Relaxed structures: I-42d CdGeAs2(110) on Pnma GeS(100)

2 cells of CdGeAs2(110) on 6 of GeS(100), with [1-1-1] along [010]; the film is strained by +3.0% and −2.6% in the plane and +0.1% along its normal. The learned potential PET-MAD placed the film on the substrate, for up to three pairs of terminations. DFT then relaxed up to 6 Å on each side of the interface, with the rest of the substrate held and the rest of the film rigid, and the same atoms of each slab alone.

The interface (44 As, 22 Cd, 82 Ge and 60 S atoms), relaxed in r2SCAN+rVV10:
208
Lattice="-7.2042 0 0 -3.6021 -13.2279 0 0 0 64" pbc="T T F"
Ge -8.105 -10.582 7.718
Ge -4.503 -10.582 7.718
Ge -8.105 -6.173 7.718
Ge -4.503 -6.173 7.718
Ge -4.503 -1.763 7.718
Ge -0.901 -1.763 7.718
S -6.301 -8.981 8.028
S -2.699 -8.981 8.028
S -6.301 -4.572 8.028
S -2.699 -4.572 8.028
S -6.301 -0.163 8.028
S -2.699 -0.163 8.028
S -8.101 -11.172 10.059
S -4.499 -11.172 10.059
S -8.101 -6.763 10.059
S -4.499 -6.763 10.059
S -4.499 -2.353 10.059
S -0.897 -2.353 10.059
Ge -9.902 -12.771 10.361
Ge -6.3 -12.771 10.361
Ge -6.3 -8.361 10.361
Ge -2.698 -8.361 10.361
Ge -6.3 -3.952 10.361
Ge -2.698 -3.952 10.361
Ge -8.105 -9.398 13.082
Ge -4.503 -9.398 13.082
Ge -8.105 -4.988 13.082
Ge -4.503 -4.988 13.082
Ge -4.503 -0.579 13.082
Ge -0.9 -0.579 13.082
S -9.906 -10.993 13.378
S -6.304 -10.993 13.378
S -6.304 -6.584 13.378
S -2.702 -6.584 13.378
S -6.304 -2.174 13.378
S -2.702 -2.174 13.378
S -8.105 -13.197 15.447
S -4.503 -13.197 15.447
S -8.105 -8.788 15.447
S -4.503 -8.788 15.447
S -8.105 -4.379 15.447
S -4.503 -4.379 15.447
Ge -9.906 -11.602 15.743
Ge -6.304 -11.602 15.743
Ge -6.304 -7.193 15.743
Ge -2.702 -7.193 15.743
Ge -6.304 -2.784 15.743
Ge -2.702 -2.784 15.743
Ge -8.105 -10.444 18.342
Ge -4.503 -10.444 18.342
Ge -8.105 -6.035 18.342
Ge -4.503 -6.035 18.342
Ge -4.503 -1.626 18.342
Ge -0.9 -1.626 18.342
S -6.304 -8.849 18.637
S -2.702 -8.849 18.637
S -6.304 -4.44 18.637
S -2.702 -4.44 18.637
S -6.304 -0.03 18.637
S -2.702 -0.03 18.637
S -8.105 -11.054 20.707
S -4.503 -11.054 20.707
S -8.105 -6.644 20.707
S -4.503 -6.644 20.707
S -4.503 -2.235 20.707
S -0.9 -2.235 20.707
Ge -9.906 -12.649 21.002
Ge -6.304 -12.649 21.002
Ge -6.304 -8.24 21.002
Ge -2.702 -8.24 21.002
Ge -6.304 -3.83 21.002
Ge -2.702 -3.83 21.002
Ge -8.105 -9.398 23.601
Ge -4.503 -9.398 23.601
Ge -8.105 -4.988 23.601
Ge -4.503 -4.988 23.601
Ge -4.503 -0.579 23.601
Ge -0.9 -0.579 23.601
S -9.906 -10.993 23.896
S -6.304 -10.993 23.896
S -6.304 -6.584 23.896
S -2.702 -6.584 23.896
S -6.304 -2.174 23.896
S -2.702 -2.174 23.896
S -8.105 -13.197 25.966
S -4.503 -13.197 25.966
S -8.105 -8.788 25.966
S -4.503 -8.788 25.966
S -8.105 -4.379 25.966
S -4.503 -4.379 25.966
Ge -9.906 -11.602 26.262
Ge -6.304 -11.602 26.262
Ge -6.304 -7.193 26.262
Ge -2.702 -7.193 26.262
Ge -6.304 -2.784 26.262
Ge -2.702 -2.784 26.262
Ge -4.512 -10.465 28.912
Ge -8.092 -10.496 28.989
Ge -8.099 -6.119 28.997
Ge -4.51 -6.112 28.984
Ge -4.506 -1.712 28.951
Ge -0.905 -1.706 28.978
S -6.316 -8.892 29.232
S -2.702 -4.518 29.215
S -2.71 -0.101 29.225
S -2.691 -8.886 29.271
S -6.302 -0.108 29.253
S -6.303 -4.514 29.363
S -4.506 -11.085 31.252
S -4.491 -6.71 31.338
S -4.484 -2.294 31.32
S -8.107 -11.139 31.367
S -8.116 -6.702 31.355
S -0.923 -2.298 31.357
Ge -9.945 -12.708 31.586
Ge -6.268 -12.718 31.564
Ge -2.703 -8.306 31.612
Ge -2.718 -3.949 31.599
Ge -6.303 -8.317 31.663
Ge -6.303 -3.816 31.666
As -4.618 -0.286 34.334
As -6.348 -6.883 34.363
As -3.953 -9.928 34.679
As -2.133 -3.27 34.692
Cd -6.841 -4.349 34.889
Cd -8.712 -11.03 35.051
Ge -4.295 -7.581 35.208
Ge -2.554 -0.934 35.216
As -4.566 -13.178 36.694
As -2.745 -6.565 36.703
Ge -4.79 -10.756 36.817
Cd -7.396 -7.416 36.753
Ge -2.992 -4.143 36.806
Cd -5.611 -0.806 36.755
As -5.366 -3.429 36.923
As -7.159 -10.034 36.955
As -3.552 -10.037 38.806
As -1.751 -3.427 38.797
Ge -8.383 -10.734 38.929
Ge -6.577 -4.12 38.916
As -8.224 -13.154 39.048
Cd -3.897 -7.432 38.963
As -6.417 -6.537 39.048
Cd -2.1 -0.821 38.962
As -7.297 -9.854 40.915
As -5.496 -3.24 40.915
Cd -4.779 -10.706 41.034
Ge -7.482 -7.438 41.049
Cd -2.978 -4.092 41.034
Ge -5.681 -0.824 41.049
As -2.645 -6.701 41.165
As -0.844 -0.087 41.165
As -6.249 -6.7 43.025
As -4.448 -0.086 43.025
Ge -3.882 -7.434 43.142
Ge -2.081 -0.82 43.142
Cd -8.381 -10.706 43.159
Cd -6.58 -4.092 43.159
As -3.695 -9.851 43.278
As -1.894 -3.237 43.278
As -4.596 -13.161 45.135
As -2.794 -6.547 45.135
Ge -4.781 -10.745 45.269
Cd -7.481 -7.399 45.254
Ge -2.979 -4.131 45.269
Cd -5.679 -0.785 45.254
As -7.148 -10.008 45.386
As -5.347 -3.394 45.386
As -3.547 -10.007 47.246
As -1.746 -3.393 47.246
Ge -8.384 -10.741 47.362
Cd -3.878 -7.399 47.379
Ge -6.583 -4.127 47.362
Cd -2.078 -0.785 47.379
As -8.197 -13.158 47.498
As -6.396 -6.544 47.498
As -7.297 -9.854 49.355
As -5.496 -3.24 49.355
Cd -4.779 -10.706 49.475
Ge -7.482 -7.438 49.49
Cd -2.978 -4.092 49.475
Ge -5.681 -0.824 49.49
As -2.645 -6.701 49.606
As -0.844 -0.087 49.606
As -6.25 -6.709 51.489
As -4.449 -0.095 51.489
Cd -8.404 -10.697 51.58
Ge -3.883 -7.448 51.569
Cd -6.603 -4.083 51.58
Ge -2.082 -0.834 51.569
As -3.727 -9.865 51.714
As -1.926 -3.251 51.714
As -4.594 -13.178 53.548
As -2.793 -6.565 53.548
Ge -4.814 -10.762 53.736
Ge -3.012 -4.147 53.736
As -7.171 -9.981 53.829
Cd -7.449 -7.345 53.794
As -5.37 -3.367 53.829
Cd -5.648 -0.731 53.794
Ge -8.663 -11.145 55.33
Ge -6.862 -4.531 55.33
Cd -4.301 -7.615 55.409
Cd -2.5 -1.001 55.409
As -3.684 -10.235 55.837
As -1.883 -3.621 55.837
As -6.588 -6.641 56.259
As -4.787 -0.027 56.259

The strained slab of I-42d CdGeAs2(110) alone (44 As, 22 Cd and 22 Ge atoms), relaxed in r2SCAN+rVV10:
88
Lattice="-7.2042 0 0 -3.6021 -13.2279 0 0 0 35.84" pbc="T T F"
As -6.37 -6.869 6.905
As -4.569 -0.256 6.905
As -3.966 -9.936 7.348
As -2.165 -3.322 7.347
Cd -8.727 -11.054 7.784
Ge -4.353 -7.578 7.837
Cd -6.926 -4.44 7.783
Ge -2.551 -0.964 7.837
As -4.58 -13.206 9.347
Cd -7.398 -7.409 9.336
As -2.779 -6.591 9.346
Cd -5.597 -0.795 9.336
Ge -4.798 -10.779 9.469
Ge -2.997 -4.165 9.469
As -7.154 -10.023 9.629
As -5.353 -3.409 9.629
As -3.562 -10.047 11.455
As -1.761 -3.433 11.455
Ge -8.391 -10.739 11.589
Cd -3.916 -7.439 11.622
Ge -6.59 -4.124 11.588
Cd -2.115 -0.826 11.622
As -8.242 -13.161 11.68
As -6.441 -6.547 11.68
As -7.305 -9.859 13.569
As -5.504 -3.245 13.569
Cd -4.787 -10.711 13.688
Ge -7.49 -7.444 13.703
Cd -2.985 -4.097 13.688
Ge -5.689 -0.83 13.703
As -2.653 -6.706 13.82
As -0.852 -0.092 13.82
As -6.257 -6.705 15.68
As -4.456 -0.091 15.68
Cd -8.389 -10.711 15.813
Ge -3.889 -7.439 15.796
Cd -6.588 -4.097 15.813
Ge -2.088 -0.825 15.796
As -3.702 -9.856 15.932
As -1.901 -3.242 15.932
As -4.603 -13.166 17.789
As -2.802 -6.552 17.789
Ge -4.788 -10.751 17.923
Cd -7.488 -7.404 17.909
Ge -2.987 -4.137 17.923
Cd -5.687 -0.79 17.909
As -7.155 -10.013 18.04
As -5.354 -3.399 18.04
As -3.555 -10.012 19.9
As -1.754 -3.398 19.9
Ge -8.392 -10.746 20.016
Cd -3.886 -7.404 20.033
Ge -6.591 -4.132 20.016
Cd -2.085 -0.79 20.033
As -8.205 -13.163 20.152
As -6.404 -6.549 20.152
As -7.305 -9.859 22.01
As -5.504 -3.245 22.01
Cd -4.787 -10.711 22.129
Ge -7.49 -7.444 22.144
Cd -2.985 -4.097 22.129
Ge -5.689 -0.83 22.144
As -2.653 -6.706 22.26
As -0.852 -0.092 22.26
As -6.257 -6.714 24.143
As -4.456 -0.1 24.143
Cd -8.411 -10.702 24.234
Ge -3.89 -7.453 24.224
Cd -6.61 -4.088 24.234
Ge -2.089 -0.839 24.224
As -3.735 -9.871 24.369
As -1.933 -3.256 24.369
As -4.601 -13.184 26.202
As -2.8 -6.57 26.202
Ge -4.821 -10.767 26.39
Cd -7.457 -7.35 26.448
Ge -3.02 -4.153 26.39
Cd -5.655 -0.736 26.448
As -7.179 -9.986 26.483
As -5.378 -3.372 26.483
Ge -8.671 -11.15 27.984
Ge -6.87 -4.536 27.984
Cd -4.309 -7.62 28.063
Cd -2.508 -1.006 28.063
As -3.691 -10.24 28.491
As -1.89 -3.626 28.491
As -6.596 -6.646 28.913
As -4.795 -0.032 28.913
